Relaxed crystal structures

La2Al2Ge3 (C2/m), relaxed in r2SCAN:
{"group": "C2/m", "cell": {"a": 16.096, "b": 4.297, "c": 12.002, "beta": 126.35}, "sites": [["La", "4i", 0.1022, 0, 0.4469], ["La", "4i", 0.2323, 0, 0.8386], ["Al", "4i", 0.0886, 0, 0.1522], ["Al", "4i", 0.4537, 0, 0.1862], ["Ge", "4i", 0.1077, 0, 0.9566], ["Ge", "4i", 0.3458, 0, 0.6999], ["Ge", "4i", 0.4216, 0, 0.3738]]}

La2Ga2Si3 (C2/m), relaxed in r2SCAN:
{"group": "C2/m", "cell": {"a": 15.954, "b": 4.301, "c": 11.78, "beta": 127.53}, "sites": [["La", "4i", 0.099, 0, 0.4368], ["La", "4i", 0.2356, 0, 0.8423], ["Ga", "4i", 0.0954, 0, 0.1499], ["Ga", "4i", 0.4462, 0, 0.1901], ["Si", "4i", 0.0998, 0, 0.9436], ["Si", "4i", 0.3521, 0, 0.7107], ["Si", "4i", 0.4204, 0, 0.3819]]}

La2Al2Pb3 (C2/m), relaxed in r2SCAN:
{"group": "C2/m", "cell": {"a": 16.609, "b": 4.694, "c": 13.125, "beta": 127.34}, "sites": [["La", "4i", 0.0776, 0, 0.4174], ["La", "4i", 0.2432, 0, 0.8562], ["Al", "4i", 0.1324, 0, 0.1881], ["Al", "4i", 0.4266, 0, 0.1943], ["Pb", "4i", 0.0833, 0, 0.9345], ["Pb", "4i", 0.3382, 0, 0.6771], ["Pb", "4i", 0.3832, 0, 0.3729]]}

La2Ga2Pb3 (C2/m), relaxed in r2SCAN:
{"group": "C2/m", "cell": {"a": 16.424, "b": 4.638, "c": 13.425, "beta": 127.66}, "sites": [["La", "4i", 0.0766, 0, 0.4194], ["La", "4i", 0.2462, 0, 0.8604], ["Ga", "4i", 0.1473, 0, 0.1987], ["Ga", "4i", 0.4207, 0, 0.1932], ["Pb", "4i", 0.072, 0, 0.9263], ["Pb", "4i", 0.3418, 0, 0.6765], ["Pb", "4i", 0.3837, 0, 0.3739]]}

Y2Al2Sn3 (C2/m), relaxed in r2SCAN:
{"group": "C2/m", "cell": {"a": 15.983, "b": 4.462, "c": 12.167, "beta": 126.43}, "sites": [["Y", "4i", 0.0649, 0, 0.4052], ["Y", "4i", 0.2426, 0, 0.8473], ["Al", "4i", 0.126, 0, 0.1919], ["Al", "4i", 0.4186, 0, 0.1865], ["Sn", "4i", 0.0926, 0, 0.9441], ["Sn", "4i", 0.3226, 0, 0.6519], ["Sn", "4i", 0.3835, 0, 0.3786]]}

La2Al2Si3 (C2/m), relaxed in r2SCAN:
{"group": "C2/m", "cell": {"a": 16.004, "b": 4.259, "c": 11.889, "beta": 126.73}, "sites": [["La", "4i", 0.103, 0, 0.4457], ["La", "4i", 0.2323, 0, 0.8387], ["Al", "4i", 0.0885, 0, 0.1497], ["Al", "4i", 0.4533, 0, 0.1863], ["Si", "4i", 0.1065, 0, 0.9541], ["Si", "4i", 0.3485, 0, 0.7048], ["Si", "4i", 0.4264, 0, 0.3796]]}

La2Ga2Sn3 (C2/m), relaxed in r2SCAN:
{"group": "C2/m", "cell": {"a": 16.487, "b": 4.573, "c": 12.911, "beta": 127.63}, "sites": [["La", "4i", 0.0841, 0, 0.4207], ["La", "4i", 0.2417, 0, 0.854], ["Ga", "4i", 0.123, 0, 0.175], ["Ga", "4i", 0.4362, 0, 0.2], ["Sn", "4i", 0.0864, 0, 0.9335], ["Sn", "4i", 0.3363, 0, 0.6851], ["Sn", "4i", 0.3931, 0, 0.3767]]}

La2Ga2Ge3 (C2/m), relaxed in r2SCAN:
{"group": "C2/m", "cell": {"a": 16.031, "b": 4.386, "c": 11.907, "beta": 127.31}, "sites": [["La", "4i", 0.0976, 0, 0.4361], ["La", "4i", 0.2364, 0, 0.842], ["Ga", "4i", 0.0952, 0, 0.1539], ["Ga", "4i", 0.4464, 0, 0.1905], ["Ge", "4i", 0.1029, 0, 0.9473], ["Ge", "4i", 0.3474, 0, 0.7021], ["Ge", "4i", 0.4141, 0, 0.3783]]}

La2Al2Sn3 (C2/m), relaxed in r2SCAN:
{"group": "C2/m", "cell": {"a": 16.777, "b": 4.636, "c": 12.751, "beta": 127.64}, "sites": [["La", "4i", 0.0881, 0, 0.4245], ["La", "4i", 0.2386, 0, 0.8474], ["Al", "4i", 0.1056, 0, 0.163], ["Al", "4i", 0.4401, 0, 0.1954], ["Sn", "4i", 0.0981, 0, 0.9426], ["Sn", "4i", 0.3397, 0, 0.6897], ["Sn", "4i", 0.3999, 0, 0.3751]]}
